Relaxed structures from a DFT study of the Σ7 (111) twist grain boundary in rock-salt TiN

They can include metastable forms and reference structures, such as a clean host or a free molecule. Learned potentials proposed many of the starting structures, and made any amorphous part.

One form of the boundary (70 N and 70 Ti atoms), relaxed in r2SCAN:
140
Lattice="7.9177 0 0.0015 3.9588 6.8569 -0.0063 0.7888 -2.656 24.8918" pbc="T T T"
Ti 3.959 0 0
Ti 1.119 0.966 0.002
Ti 8.495 3.921 0.011
Ti 5.658 4.86 0.001
Ti 10.762 5.865 -0.005
N 5.647 0.324 1.213
N 2.835 1.307 1.223
N 7.923 2.278 1.233
N 5.096 3.27 1.219
N 10.175 4.24 1.23
N 7.347 5.225 1.222
N 4.526 6.213 1.219
Ti 7.324 0.64 2.44
Ti 4.531 1.664 2.45
Ti 3.965 4.582 2.423
Ti 9.625 2.579 2.469
Ti 6.824 3.585 2.454
Ti 9.023 5.559 2.46
Ti 6.22 6.532 2.468
N 3.943 -0.031 3.624
N 5.656 4.932 3.621
N 1.177 0.976 3.673
N 6.212 1.97 3.743
N 3.4 2.928 3.7
N 8.468 3.91 3.711
N 10.736 5.884 3.691
Ti 10.179 4.249 4.704
Ti 5.614 0.321 4.849
Ti 5.085 3.345 4.807
Ti 7.929 2.196 4.878
Ti 4.499 6.291 4.869
Ti 3.009 1.257 4.955
Ti 7.246 5.163 4.979
N 4.109 -0.414 6.3
N 7.035 0.488 6.266
N 5.266 5.201 6.312
N 1.691 1.496 6.376
N 4.58 2.295 6.368
N 7.441 3.453 6.365
N 10.301 4.383 6.567
Ti 2.377 -0.203 7.519
Ti 2.943 2.729 7.538
Ti 8.58 4.707 7.53
Ti 11.441 5.696 7.534
Ti 5.193 0.765 7.59
Ti 8.047 1.777 7.586
Ti 5.763 3.723 7.576
N 5.784 -0.85 8.787
N 8.605 0.125 8.772
N 3.499 1.103 8.771
N 6.329 2.084 8.79
N 9.157 3.082 8.801
N 4.07 4.043 8.792
N 6.897 5.031 8.765
Ti 4.068 -0.526 9.991
Ti 6.912 0.462 10.003
Ti 1.814 1.424 9.996
Ti 4.639 2.4 10.01
Ti 7.451 3.397 10.01
Ti 10.297 4.381 9.98
Ti 5.208 5.356 9.991
N 7.467 -1.18 11.225
N 2.378 -0.199 11.226
N 5.205 0.774 11.224
N 8.037 1.765 11.224
N 2.939 2.744 11.223
N 5.762 3.723 11.225
N 8.6 4.7 11.225
Ti 5.766 -0.848 12.444
Ti 8.591 0.129 12.443
Ti 3.506 1.112 12.447
Ti 6.335 2.088 12.444
Ti 9.164 3.063 12.442
Ti 4.079 4.046 12.446
Ti 6.904 5.023 12.445
N 4.07 -0.525 13.664
N 6.908 0.452 13.664
N 9.731 1.431 13.666
N 4.633 2.41 13.665
N 7.464 3.401 13.665
N 10.292 4.374 13.662
N 5.203 5.355 13.664
Ti 7.462 -1.181 14.898
Ti 2.372 -0.206 14.909
Ti 5.219 0.778 14.879
Ti 8.031 1.775 14.879
Ti 10.856 2.752 14.893
Ti 5.758 3.714 14.886
Ti 8.602 4.701 14.897
N 5.772 -0.855 16.124
N 8.599 0.132 16.096
N 3.513 1.093 16.088
N 6.34 2.091 16.099
N 9.171 3.072 16.117
N 4.064 4.051 16.117
N 6.886 5.026 16.102
Ti 6.907 0.453 17.313
Ti 4.622 2.398 17.303
Ti 7.477 3.41 17.299
Ti 1.229 -1.521 17.355
Ti 4.09 -0.532 17.359
Ti 9.727 1.447 17.35
Ti 10.293 4.378 17.37
N 2.369 -0.208 18.322
N 5.229 0.722 18.523
N 8.09 1.881 18.521
N 10.979 2.679 18.513
N 7.404 -1.026 18.577
N 5.635 3.687 18.623
N 8.561 4.589 18.589
Ti 5.424 -0.988 19.91
Ti 9.661 2.918 19.934
Ti 8.17 -2.116 20.02
Ti 4.74 1.98 20.011
Ti 7.056 3.854 20.039
Ti 7.585 0.83 20.082
Ti 2.491 -0.074 20.185
N 6.458 2.205 21.146
N 1.934 -1.709 21.198
N 4.202 0.265 21.178
N 9.27 1.247 21.189
N 11.492 3.2 21.215
N 7.014 -0.756 21.268
N 8.727 4.206 21.265
Ti 6.45 -2.357 22.421
Ti 3.647 -1.383 22.429
Ti 5.846 0.591 22.435
Ti 3.045 1.597 22.42
Ti 8.139 2.512 22.439
Ti 5.346 3.535 22.449
Ti 8.705 -0.407 22.465
N 8.144 -2.038 23.67
N 5.323 -1.049 23.667
N 2.495 -0.065 23.658
N 7.574 0.905 23.669
N 4.747 1.897 23.655
N 9.835 2.869 23.666
N 7.023 3.851 23.676
Ti 7.012 -0.685 24.888
Ti 4.174 0.254 24.878

One form of the boundary (89 N and 89 Ti atoms), relaxed in r2SCAN:
178
Lattice="7.9177 0 -0.0079 3.9588 6.8569 -0.0028 -2.4244 0.9108 32.1057" pbc="T T T"
Ti 0 0 0
Ti 5.086 0.976 0.003
Ti 2.267 1.956 0.001
Ti 4.521 3.918 0.015
Ti 9.577 4.906 -0.004
Ti 6.759 5.886 -0.005
N 1.696 0.323 1.223
N 6.784 1.305 1.222
N 3.964 2.292 1.224
N 9.049 3.269 1.223
N 6.217 4.248 1.224
N 3.392 5.22 1.229
N 8.487 6.202 1.23
Ti 3.394 0.668 2.424
Ti 8.482 1.635 2.425
Ti 5.668 2.606 2.442
Ti 7.901 4.57 2.44
Ti 10.19 6.52 2.441
Ti 2.824 3.575 2.453
Ti 5.083 5.567 2.455
N 7.328 2.947 3.646
N 5.096 0.979 3.665
N 2.276 1.974 3.657
N 4.517 3.921 3.669
N 9.615 4.895 3.667
N 6.789 5.883 3.664
N 3.962 6.831 3.657
Ti 1.707 0.366 4.832
Ti 6.848 1.29 4.84
Ti 9.002 3.253 4.845
Ti 3.994 2.314 4.949
Ti 6.168 4.257 4.938
Ti 8.492 6.204 4.924
Ti 3.393 5.175 4.979
N 3.437 0.657 6.103
N 5.683 2.593 6.087
N 2.767 3.569 6.104
N 7.909 4.599 6.052
N 5.103 5.597 6.1
N 10.169 6.491 6.109
N 0.559 1.636 6.184
Ti 2.291 1.947 7.214
Ti 7.266 3.021 7.222
Ti 5.242 1.019 7.261
Ti 6.722 5.958 7.282
Ti 3.945 6.787 7.269
Ti 9.548 4.731 7.386
N 6.879 1.786 8.707
N 7.51 4.732 8.681
N 2.587 5.838 8.74
N 5.365 6.838 8.707
N 4.034 1.07 8.77
N 1.88 3.022 8.794
Ti 8.655 6.169 9.899
Ti 2.463 1.296 9.975
Ti 5.294 2.167 9.986
Ti 8.078 3.238 9.957
Ti 2.928 4.24 9.989
Ti 5.9 5.252 9.975
Ti 3.582 7.127 9.975
N 5.834 0.622 11.161
N 0.743 1.604 11.166
N 3.584 2.598 11.175
N 6.392 3.554 11.154
N 9.238 4.543 11.158
N 4.165 5.509 11.168
N 6.97 6.492 11.155
Ti 4.126 0.938 12.368
Ti 6.975 1.934 12.382
Ti 1.88 2.899 12.386
Ti 4.718 3.885 12.366
Ti 7.545 4.855 12.36
Ti 2.454 5.862 12.378
Ti 5.273 6.828 12.378
N 2.451 1.276 13.618
N 5.268 2.25 13.604
N 8.099 3.237 13.614
N 3.016 4.22 13.605
N 5.847 5.189 13.606
N 8.668 6.17 13.609
N 3.579 7.149 13.613
Ti 5.841 0.628 14.84
Ti 0.749 1.6 14.83
Ti 3.584 2.589 14.843
Ti 6.404 3.56 14.844
Ti 1.32 4.535 14.84
Ti 4.145 5.517 14.843
Ti 6.97 6.497 14.837
N 4.145 0.945 16.053
N 6.977 1.928 16.052
N 1.88 2.902 16.051
N 4.71 3.887 16.052
N 7.54 4.872 16.053
N 2.443 5.845 16.051
N 5.275 6.828 16.05
Ti 2.45 1.276 17.266
Ti 5.275 2.256 17.26
Ti 8.1 3.238 17.263
Ti 3.016 4.213 17.259
Ti 5.836 5.184 17.261
Ti 8.671 6.173 17.273
Ti 3.579 7.146 17.263
N 5.841 0.624 18.49
N 0.752 1.604 18.495
N 3.573 2.584 18.497
N 6.404 3.554 18.498
N 1.322 4.536 18.489
N 4.152 5.523 18.499
N 6.969 6.497 18.485
Ti 4.148 0.946 19.725
Ti 6.966 1.911 19.725
Ti 1.875 2.918 19.743
Ti 4.702 3.888 19.737
Ti 7.54 4.874 19.717
Ti 2.445 5.839 19.721
Ti 5.294 6.836 19.735
N 2.45 1.281 20.949
N 5.255 2.264 20.935
N 0.182 3.23 20.946
N 3.029 4.22 20.949
N 5.836 5.175 20.928
N 8.677 6.169 20.937
N 3.587 7.151 20.942
Ti 5.838 0.646 22.128
Ti 3.52 2.521 22.129
Ti 6.492 3.534 22.114
Ti 1.342 4.535 22.147
Ti 4.126 5.606 22.117
Ti 6.957 6.477 22.128
Ti 0.765 1.605 22.204
N 7.54 4.751 23.309
N 5.386 6.704 23.333
N 4.056 0.935 23.396
N 6.834 1.935 23.363
N 1.911 3.041 23.422
N 2.541 5.987 23.396
Ti -0.128 3.043 24.717
Ti 5.475 0.986 24.835
Ti 2.699 1.815 24.821
Ti 4.178 6.755 24.842
Ti 2.154 4.752 24.881
Ti 7.129 5.826 24.889
N 8.861 6.137 25.919
N -0.749 1.282 25.995
N 4.317 2.177 26.003
N 6.653 4.204 25.999
N 3.737 5.18 26.016
N 5.983 7.116 26
N 1.511 3.174 26.051
Ti 6.027 2.598 27.124
Ti 0.928 1.57 27.179
Ti 3.252 3.516 27.166
Ti 5.426 5.459 27.154
Ti 0.418 4.52 27.258
Ti 2.572 6.483 27.263
Ti 7.714 7.408 27.271
N 5.458 0.942 28.446
N 2.631 1.89 28.439
N -0.195 2.878 28.436
N 4.903 3.853 28.434
N 7.144 5.799 28.446
N 4.324 6.795 28.438
N 2.092 4.826 28.457
Ti 4.338 2.206 29.648
Ti 6.596 4.198 29.65
Ti -0.769 1.253 29.662
Ti 1.519 3.203 29.663
Ti 3.753 5.167 29.661
Ti 0.939 6.138 29.678
Ti 6.026 7.105 29.679
N 0.934 1.571 30.874
N 6.028 2.553 30.874
N 3.203 3.525 30.879
N 0.371 4.505 30.88
N 5.456 5.482 30.879
N 2.636 6.468 30.881
N 7.724 7.451 30.88
Ti 4.899 3.856 32.088

The cleaved cell (6 N and 6 Ti atoms, net moment 0.7 μB), relaxed in r2SCAN:
12
Lattice="2.8277 -0.9796 0 -0.5655 2.9387 0 0 0 27.6607" pbc="T T F"
N 1.697 0.326 7.267
Ti 0.566 1.632 8.023
N 0.001 0 9.565
Ti 1.697 0.326 10.686
N 0.566 1.632 11.918
Ti 0.001 0 13.157
N 1.697 0.326 14.38
Ti 0.566 1.632 15.567
N 0.001 0 16.812
Ti 1.697 0.326 18.06
N 0.566 1.632 19.278
Ti 0.001 0 20.394
